Relaxed structures: Fm-3m NbN(100) on P43212 Y2Ge2O7(001)

5 cells of NbN(100) on 1 of Y2Ge2O7(001), with [031] along [100]; the film is strained by −2.4% and −2.4% in the plane and +1.1% along its normal. The learned potential PET-MAD placed the film on the substrate, for up to three pairs of terminations. DFT then relaxed up to 6 Å on each side of the interface, with the rest of the substrate held and the rest of the film rigid, and the same atoms of each slab alone.

The interface (12 Ge, 30 N, 30 Nb, 42 O and 12 Y atoms), relaxed in r2SCAN+rVV10:
126
Lattice="6.7994 0 0 0 6.7994 0 0 0 46.08" pbc="T T F"
O 4.925 4.329 6.518
O 3.517 1.601 6.957
Y 4.157 6.213 7.222
Ge 3.965 3.221 7.49
O 2.838 4.617 8.007
O 4.879 2.674 8.967
O 4.721 6.166 9.299
O 0.413 4.547 9.984
O 0.568 0.327 10.074
Y 2.503 5.666 10.187
Ge 6.141 5.892 10.294
Ge 4.099 2.351 10.519
Y 0.832 2.493 10.563
O 2.88 3.585 10.674
O 2.958 1.055 10.962
O 5.568 2.26 11.448
O 5.393 5.604 11.88
O 2.385 5.554 12.471
O 1.097 2.971 12.798
Y 2.398 0.845 13.336
O 3.614 2.873 13.449
Ge 2.36 4.078 13.396
O 0.214 0.526 13.48
Ge 5.76 6.121 13.533
Y 5.798 2.554 13.594
O 4.497 0.428 14.132
O 5.827 4.652 14.461
O 2.056 4.743 15.012
O 2.148 0.973 15.563
O 6.371 2.303 15.892
Y 4.245 1.001 16.43
Ge 0.678 1.04 16.491
O 6.273 6.585 16.544
O 3.926 3.186 16.575
Ge 2.722 4.439 16.628
Y 5.954 4.401 16.688
O 3.828 5.702 17.227
O 1.252 4.372 17.556
O 1.344 1.344 18.107
O 4.372 1.252 18.658
O 5.702 3.828 18.987
Y 4.401 5.954 19.525
Ge 4.439 2.722 19.586
O 3.186 3.926 19.639
Ge 1.04 0.678 19.722
O 6.585 6.273 19.67
Y 1.001 4.245 19.783
O 2.293 6.384 20.385
O 0.959 2.114 20.705
O 4.715 2.137 21.217
O 4.672 6.019 21.642
O 0.248 4.377 22.057
Ge 6.07 5.71 22.669
Y 2.751 5.95 22.748
Ge 4.037 2.508 22.794
O 2.782 3.728 22.83
O 0.555 0.096 22.873
Y 0.776 2.325 22.916
O 3.007 1.245 23.523
O 5.487 2.425 23.762
O 4.961 5.49 24.027
Y 4.601 1.5 25.698
Ge 5.591 5.158 25.821
O 6.529 1.009 26.316
O 4.061 6.213 26.303
O 4.811 3.581 26.36
N 1.712 0.234 28.125
Nb 6.527 0.912 28.225
N 4.39 1.534 28.172
N 2.956 4.262 28.287
N 0.323 2.984 28.372
N 5.712 5.676 28.381
Nb 3.667 6.267 28.355
Nb 2.334 2.245 28.537
Nb 5.028 3.576 28.473
Nb 0.955 5.065 28.513
Nb 1.673 0.188 30.42
Nb 4.371 1.618 30.407
Nb 3.089 4.308 30.498
Nb 5.806 5.629 30.53
Nb 0.214 2.916 30.558
N 6.411 0.873 30.659
N 2.307 2.265 30.674
N 1.048 4.922 30.703
N 3.742 6.361 30.671
N 5.053 3.627 30.783
N 1.658 0.25 32.712
N 4.397 1.539 32.73
N 0.346 2.963 32.838
N 3.029 4.29 32.804
N 5.722 5.63 32.848
Nb 6.426 0.898 33.021
Nb 3.671 6.338 33.046
Nb 2.39 2.243 33.059
Nb 5.061 3.553 33.066
Nb 1.007 5.04 33.06
Nb 1.674 0.211 35.157
N 6.433 0.891 35.157
Nb 4.393 1.571 35.157
N 2.353 2.251 35.157
Nb 0.314 2.931 35.157
N 5.073 3.611 35.157
Nb 3.033 4.291 35.157
N 0.994 4.971 35.157
Nb 5.753 5.651 35.157
N 3.713 6.331 35.157
N 1.675 0.208 37.334
N 4.395 1.568 37.334
N 0.315 2.928 37.334
N 3.035 4.287 37.334
N 5.754 5.647 37.334
Nb 6.435 0.888 37.551
Nb 2.355 2.248 37.551
Nb 5.075 3.608 37.551
Nb 0.995 4.968 37.551
Nb 3.715 6.328 37.551
Nb 1.686 0.204 39.483
Nb 4.406 1.564 39.483
Nb 0.326 2.924 39.483
Nb 3.046 4.284 39.483
Nb 5.766 5.644 39.483
N 6.447 0.885 39.782
N 2.367 2.245 39.782
N 5.087 3.605 39.782
N 1.007 4.965 39.782
N 3.727 6.324 39.782

The strained slab of Fm-3m NbN(100) alone (30 N and 30 Nb atoms), relaxed in r2SCAN+rVV10:
60
Lattice="6.7994 0 0 0 6.7994 0 0 0 25.6" pbc="T T F"
N 3.928 1.291 6.934
N 6.648 2.651 6.934
N 2.568 4.01 6.934
N 5.288 5.37 6.934
N 1.208 6.73 6.934
Nb 5.968 0.611 7.294
Nb 1.888 1.971 7.294
Nb 4.608 3.33 7.294
Nb 0.528 4.69 7.294
Nb 3.248 6.05 7.294
Nb 3.927 1.29 9.249
Nb 6.647 2.65 9.249
Nb 2.567 4.01 9.249
Nb 5.287 5.37 9.249
Nb 1.208 6.73 9.249
N 5.967 0.611 9.453
N 1.888 1.971 9.453
N 4.607 3.33 9.453
N 0.528 4.69 9.453
N 3.248 6.05 9.453
N 3.927 1.291 11.524
N 6.647 2.651 11.524
N 2.567 4.011 11.524
N 5.287 5.371 11.524
N 1.208 6.731 11.524
Nb 5.967 0.611 11.829
Nb 1.887 1.971 11.829
Nb 4.607 3.331 11.829
Nb 0.527 4.691 11.829
Nb 3.247 6.05 11.829
N 5.973 0.613 13.926
Nb 3.933 1.292 13.926
N 1.893 1.973 13.926
Nb 6.653 2.652 13.926
N 4.613 3.332 13.926
Nb 2.573 4.012 13.926
N 0.533 4.692 13.926
Nb 5.293 5.372 13.926
N 3.253 6.052 13.926
Nb 1.213 6.732 13.926
N 3.934 1.289 16.102
N 6.654 2.649 16.102
N 2.574 4.008 16.102
N 5.294 5.368 16.102
N 1.214 6.728 16.102
Nb 5.974 0.61 16.32
Nb 1.895 1.969 16.32
Nb 4.615 3.329 16.32
Nb 0.535 4.689 16.32
Nb 3.255 6.049 16.32
Nb 3.945 1.285 18.252
Nb 6.665 2.645 18.252
Nb 2.586 4.005 18.252
Nb 5.305 5.365 18.252
Nb 1.226 6.725 18.252
N 5.986 0.606 18.55
N 1.906 1.966 18.55
N 4.626 3.326 18.55
N 0.547 4.686 18.55
N 3.266 6.046 18.55
